Cu3AgIn2 (P1)

This crystal was built from Ag2In (C2/c; itself a constructed crystal) by replacing 75% of the Ag by Cu in an ordered pattern.

Method
The DFT code relaxed the cell in r2SCAN, with the DFT code's soft PAW datasets, plane waves to 500 eV, Gaussian smearing of 0.1 eV. A copy was also relaxed with PBEsol.

Computing times, on virtual CPUs of a shared AMD EPYC server
Method | k-points | One run
r2SCAN | 9×9×7 | 5.2 min on 1 CPU
PBEsol | 9×9×7 | 3 min on 1 CPU
r2SCAN+rVV10 | 9×9×7 | 2.6 min on 1 CPU
One run is the wall time to compute the 6-atom cell from scratch, at fixed geometry with those k-points, plus any analysis of its bands, orbitals and charges, which differs between methods.

An atom moved by 0.9 Å as the cell relaxed, so its bonds may not be those that it was built with. The relaxed crystal lies within 0.1 Å of the higher symmetry Cm. In a test of crystals so near a higher symmetry, about one in twenty had stopped over 1 meV per atom short of its minimum. The density of states is a broadened average over interpolated bands, and can be 20% or more from the value at the Fermi level itself.

Structure
data_Cu3AgIn2
_symmetry_space_group_name_H-M 'P1'
_symmetry_Int_Tables_number 1
_cell_length_a 5.049
_cell_length_b 5.105
_cell_length_c 5.182
_cell_angle_alpha 60.85
_cell_angle_beta 61.02
_cell_angle_gamma 60.67
loop_
_atom_site_label
_atom_site_fract_x
_atom_site_fract_y
_atom_site_fract_z
Cu1 0.4139 0.7466 0.0924
Cu2 0.413 0.2476 0.0929
Cu3 0.9129 0.248 0.0919
Ag1 0.0401 0.8674 0.7178
In1 0.4126 0.245 0.597
In2 0.8076 0.6454 0.408

Properties
Property | Method and value
Formation energy (eV/atom) | r2SCAN gives 0.025, PBEsol gives 0.029
Volume per atom (Å³) | r2SCAN gives 16.04, PBEsol gives 15.71
Bulk modulus (GPa) | PBEsol gives 105
Density of states within 0.4 eV of E_F (states/eV per atom) | r2SCAN gives 0.21, PBEsol gives 0.22

It has no band gap in r2SCAN.

Stability
At 0 K, r2SCAN finds no imaginary vibration at the zone centre. The machine-learned potential PET-OMat-S relaxes the crystal into a higher symmetry, or very nearly so. In r2SCAN it is unstable against its elements.